Relaxed surfaces of B13C3N12 (P-3m1)

Miller indices refer to the conventional cell with roughly a = 5.0 Å, c = 23.8 Å. A slab's termination, or an adsorbate's site, needn't be the most stable one. Unless it was free, the lattice is the bulk crystal's, which may come from another functional.

A (0001) slab (26 B, 6 C and 24 N atoms), relaxed in r2SCAN:
56
Lattice="5.023 0 0 -2.5115 4.3501 0 0 0 33.9324" pbc="T T F"
B 1.256 0.725 6.599
B 3.767 0.725 6.599
N 0 1.45 6.597
N 2.512 1.45 6.597
B 0 2.9 6.599
B 2.512 2.9 6.599
N -1.256 3.625 6.597
N 1.256 3.625 6.597
N 1.256 0.725 10.043
N 3.767 0.725 10.043
B 0 1.45 10.042
B 2.512 1.45 10.042
N 0 2.9 10.043
N 2.512 2.9 10.043
B -1.256 3.625 10.042
B 1.256 3.625 10.042
N 0 0 13.474
N 2.512 0 13.478
B 1.255 0.725 13.478
B 3.768 0.725 13.478
N -1.256 2.175 13.478
N 1.256 2.175 13.478
B 0 2.9 13.476
B 2.512 2.901 13.478
C 1.201 0.693 16.966
C 3.822 0.693 16.966
C 0 1.386 16.967
B 2.512 1.45 16.966
B 0 2.9 16.966
C 2.512 2.964 16.966
C -1.311 3.657 16.967
C 1.311 3.657 16.967
N 0 0 20.458
N 2.512 0 20.455
B 0 1.449 20.455
B 2.512 1.45 20.456
N -1.256 2.175 20.455
N 1.256 2.175 20.455
B -1.256 3.625 20.455
B 1.256 3.625 20.455
B 1.256 0.725 23.89
B 3.767 0.725 23.89
N 0 1.45 23.89
N 2.512 1.45 23.89
B 0 2.9 23.89
B 2.512 2.9 23.89
N -1.256 3.625 23.89
N 1.256 3.625 23.89
N 1.256 0.725 27.335
N 3.767 0.725 27.335
B 0 1.45 27.333
B 2.512 1.45 27.333
N 0 2.9 27.335
N 2.512 2.9 27.335
B -1.256 3.625 27.333
B 1.256 3.625 27.333
